Relaxed structures: Fddd BaAu2P4(011) on P63/mmc WSe2(0001)

1 cell of BaAu2P4(011) on 8 of WSe2(0001), with [100] along [11-20]; the film is strained by +1.2% and −3.1% in the plane and +0.6% along its normal. The learned potential PET-MAD placed the film on the substrate, for up to three pairs of terminations. DFT then relaxed up to 6 Å on each side of the interface, with the rest of the substrate held and the rest of the film rigid, and the same atoms of each slab alone.

The interface (24 Au, 12 Ba, 48 P, 64 Se and 32 W atoms), relaxed in r2SCAN+rVV10:
180
Lattice="6.5986 0 0 0 11.4292 0 0 0 64" pbc="T T F"
Se 1.656 0.946 7.184
Se 4.955 0.946 7.184
Se 0.006 3.803 7.184
Se 3.306 3.803 7.184
Se 1.656 6.66 7.184
Se 4.955 6.66 7.184
Se 0.006 9.518 7.184
Se 3.306 9.518 7.184
W 0.004 1.898 8.848
W 3.303 1.898 8.848
W 1.653 4.755 8.848
W 4.953 4.755 8.848
W 0.004 7.613 8.848
W 3.303 7.613 8.848
W 1.653 10.47 8.848
W 4.953 10.47 8.848
Se 1.653 0.945 10.508
Se 4.953 0.945 10.508
Se 0.004 3.803 10.508
Se 3.303 3.803 10.508
Se 1.653 6.66 10.508
Se 4.953 6.66 10.508
Se 0.004 9.517 10.508
Se 3.303 9.517 10.508
Se 0 1.905 13.824
Se 3.299 1.905 13.824
Se 1.65 4.762 13.824
Se 4.949 4.762 13.824
Se 0 7.619 13.824
Se 3.299 7.619 13.824
Se 1.65 10.477 13.824
Se 4.949 10.477 13.824
W 1.65 0.952 15.491
W 4.949 0.952 15.491
W 0 3.81 15.491
W 3.299 3.81 15.491
W 1.65 6.667 15.491
W 4.949 6.667 15.491
W 0 9.524 15.491
W 3.299 9.524 15.491
Se 0 1.905 17.157
Se 3.299 1.905 17.157
Se 1.65 4.762 17.157
Se 4.949 4.762 17.157
Se 0 7.619 17.157
Se 3.299 7.619 17.157
Se 1.65 10.477 17.157
Se 4.949 10.477 17.157
Se 1.65 0.952 20.366
Se 4.949 0.952 20.366
Se 0 3.81 20.366
Se 3.299 3.81 20.366
Se 1.65 6.667 20.366
Se 4.949 6.667 20.366
Se 0 9.524 20.366
Se 3.299 9.524 20.366
W 0 1.905 22.032
W 3.299 1.905 22.032
W 1.65 4.762 22.032
W 4.949 4.762 22.032
W 0 7.619 22.032
W 3.299 7.619 22.032
W 1.65 10.477 22.032
W 4.949 10.477 22.032
Se 1.65 0.952 23.698
Se 4.949 0.952 23.698
Se 0 3.81 23.698
Se 3.299 3.81 23.698
Se 1.65 6.667 23.698
Se 4.949 6.667 23.698
Se 0 9.524 23.698
Se 3.299 9.524 23.698
Se 0.008 1.926 26.942
Se 3.318 1.931 26.942
Se 4.952 4.775 26.94
Se 0.009 7.641 26.941
Se 3.298 7.646 26.941
Se 1.663 10.49 26.941
Se 1.658 4.78 26.954
Se 4.958 10.496 26.955
W 1.672 0.97 28.594
W 4.957 0.973 28.616
W 0.003 3.834 28.615
W 3.31 3.827 28.622
W 1.659 6.687 28.614
W 4.944 6.685 28.593
W 0.015 9.548 28.615
W 3.306 9.542 28.622
Se 0.027 1.916 30.246
Se 6.59 7.629 30.245
Se 3.309 1.924 30.288
Se 1.653 4.782 30.294
Se 4.952 4.791 30.277
Se 3.307 7.638 30.287
Se 1.663 10.504 30.279
Se 4.963 10.496 30.295
P 5.29 3.337 33.169
P 1.234 9.054 33.172
Au 0.554 1.879 33.288
Au 5.97 7.595 33.292
P 2.626 1.019 34.062
P 3.898 6.733 34.063
P 3.618 2.978 34.487
P 2.908 8.693 34.487
Ba 1.046 5.1 34.595
Ba 5.477 10.817 34.588
Au 5.592 2.589 35.802
Au 0.933 8.305 35.802
P 1.968 0.524 36.116
P 4.558 6.239 36.116
P 1.069 2.409 36.943
P 5.457 8.123 36.943
Au 4.054 0.452 37.284
Au 2.474 6.167 37.286
P 0.418 5.52 38.32
P 6.109 11.232 38.319
Ba 4.117 3.617 38.626
Ba 2.412 9.335 38.62
P 0.415 1.713 38.924
P 6.111 7.43 38.924
Au 2.439 1.101 39.98
Au 4.089 6.816 39.982
P 1.183 4.758 40.231
P 5.345 10.476 40.232
P 4.478 0.858 41.16
P 2.05 6.569 41.158
Au 5.738 4.514 41.407
Au 0.79 10.231 41.409
P 3.717 3.897 42.465
P 2.81 9.609 42.464
Ba 0.818 1.994 42.771
Ba 5.711 7.712 42.766
P 3.715 0.089 43.069
P 2.812 5.807 43.07
Au 0.789 5.193 44.127
Au 5.738 10.907 44.126
P 4.482 3.135 44.376
P 2.045 8.853 44.377
P 5.349 4.946 45.304
P 1.179 10.664 45.306
Au 2.439 2.891 45.552
Au 4.09 8.608 45.555
P 0.418 2.274 46.611
P 6.109 7.985 46.61
Ba 4.117 0.37 46.916
Ba 2.412 6.089 46.911
P 6.111 4.184 47.215
P 0.415 9.895 47.215
Au 4.089 3.57 48.273
Au 2.439 9.284 48.271
P 1.183 1.511 48.522
P 5.345 7.23 48.523
P 2.05 3.323 49.449
P 4.478 9.04 49.451
Au 5.738 1.268 49.698
Au 0.79 6.985 49.7
P 3.717 0.651 50.756
P 2.81 6.362 50.755
Ba 5.711 4.465 51.057
Ba 0.818 10.176 51.062
P 2.812 2.561 51.361
P 3.715 8.272 51.36
Au 0.766 1.931 52.409
Au 5.754 7.638 52.415
P 2.147 5.654 52.718
P 4.389 11.362 52.715
P 5.286 1.781 53.565
P 1.243 7.507 53.558
Au 4.186 5.454 53.898
Au 2.332 11.178 53.87
Ba 2.123 2.94 55.241
Ba 4.392 8.686 55.241
P 6.097 5.093 55.253
P 0.467 10.809 55.278
P 5.891 1.258 55.604
P 0.626 6.995 55.597
Au 3.829 0.394 56.431
Au 2.687 6.129 56.42
P 4.561 4.789 56.762
P 1.938 10.539 56.858

The strained slab of Fddd BaAu2P4(011) alone (24 Au, 12 Ba and 48 P atoms), relaxed in r2SCAN+rVV10:
84
Lattice="6.5986 0 0 0 11.4292 0 0 0 38.4" pbc="T T F"
P 5.173 3.118 7.098
P 1.156 8.912 7.495
Au 0.53 1.985 7.736
Au 5.937 7.455 7.685
P 2.591 1.07 8.492
P 3.854 6.667 8.506
P 3.852 2.953 8.798
P 2.837 8.632 8.832
Ba 5.447 10.823 8.925
Ba 0.983 4.986 9.006
Au 0.887 8.283 10.188
Au 5.619 2.52 10.289
P 1.999 0.513 10.523
P 4.538 6.194 10.549
P 1.117 2.356 11.401
P 5.445 8.075 11.377
Au 4.061 0.365 11.708
Au 2.458 6.107 11.704
P 6.111 11.165 12.749
P 0.419 5.454 12.75
Ba 4.118 3.55 13.056
Ba 2.413 9.268 13.051
P 0.417 1.646 13.354
P 6.113 7.363 13.355
Au 2.44 1.035 14.411
Au 4.09 6.75 14.412
P 1.184 4.691 14.661
P 5.346 10.409 14.662
P 4.479 0.791 15.591
P 2.051 6.503 15.589
Au 5.739 4.447 15.837
Au 0.792 10.165 15.84
P 3.718 3.83 16.896
P 2.811 9.542 16.895
Ba 0.819 1.927 17.201
Ba 5.712 7.645 17.196
P 3.716 0.023 17.5
P 2.813 5.74 17.5
Au 0.79 5.126 18.558
Au 5.74 10.841 18.556
P 4.483 3.068 18.807
P 2.047 8.786 18.808
P 5.35 4.879 19.734
P 1.18 10.597 19.736
Au 2.44 2.824 19.983
Au 4.091 8.541 19.985
P 0.419 2.207 21.041
P 6.111 7.919 21.04
Ba 4.118 0.304 21.347
Ba 2.413 6.022 21.342
P 6.113 4.117 21.646
P 0.417 9.829 21.645
Au 4.09 3.503 22.703
Au 2.44 9.217 22.702
P 1.184 1.445 22.952
P 5.346 7.163 22.953
P 2.051 3.256 23.88
P 4.479 8.974 23.882
Au 5.739 1.201 24.128
Au 0.792 6.918 24.131
P 3.718 0.584 25.187
P 2.811 6.295 25.186
Ba 5.712 4.399 25.487
Ba 0.819 10.11 25.492
P 2.813 2.494 25.791
P 3.716 8.205 25.791
Au 0.767 1.864 26.84
Au 5.755 7.572 26.845
P 2.148 5.587 27.149
P 4.39 11.295 27.145
P 5.287 1.714 27.995
P 1.244 7.441 27.988
Au 4.187 5.387 28.328
Au 2.333 11.111 28.301
Ba 2.125 2.873 29.672
P 6.098 5.027 29.684
Ba 4.394 8.619 29.671
P 0.468 10.742 29.708
P 5.892 1.191 30.034
P 0.628 6.929 30.028
Au 3.83 0.327 30.861
Au 2.688 6.062 30.85
P 4.563 4.722 31.192
P 1.939 10.472 31.288
